Relaxed structures: PtTeSe on PtTeS

In the stack, the two sheets are strained by up to about 3% to share a cell.

The stack (Pt14S7Se7Te14), relaxed in r2SCAN+rVV10:
42
Lattice="10.0392 0 0 -5.0196 8.6942 0 0 0 22.567" pbc="T T F"
Te 2.152 0.414 7.023
Te 8.603 1.659 7.023
Te 5.018 2.897 7.026
Te 1.432 4.138 7.016
Te -2.151 5.386 7.02
Te 4.302 6.622 7.022
Te 0.723 7.866 7.02
Pt 10.037 0.001 8.44
Pt 6.452 1.242 8.446
Pt 2.869 2.485 8.444
Pt -0.719 3.727 8.442
Pt 5.738 4.965 8.444
Pt 2.151 6.208 8.441
Pt -1.431 7.455 8.441
S 4.298 0.836 9.639
S 0.704 2.076 9.629
S 7.175 3.31 9.641
S 3.59 4.551 9.638
S 0.003 5.797 9.642
S -3.575 7.042 9.615
S 2.862 8.266 9.629
Se 8.199 0.598 12.823
Se 1.76 1.822 12.823
Se 5.327 3.065 12.81
Se -1.126 4.306 12.812
Se 2.457 5.558 12.815
Se 6.037 6.787 12.837
Se -0.405 8.033 12.814
Pt 0.31 0.172 14.149
Pt 3.898 1.411 14.146
Pt 7.481 2.657 14.147
Pt 1.027 3.897 14.142
Pt 4.609 5.135 14.148
Pt -1.84 6.378 14.145
Pt 1.744 7.622 14.145
Te 6.049 0.999 15.594
Te -0.408 2.243 15.589
Te 3.175 3.478 15.591
Te 6.762 4.726 15.592
Te 0.312 5.966 15.585
Te 3.895 7.207 15.589
Te -2.556 8.45 15.59
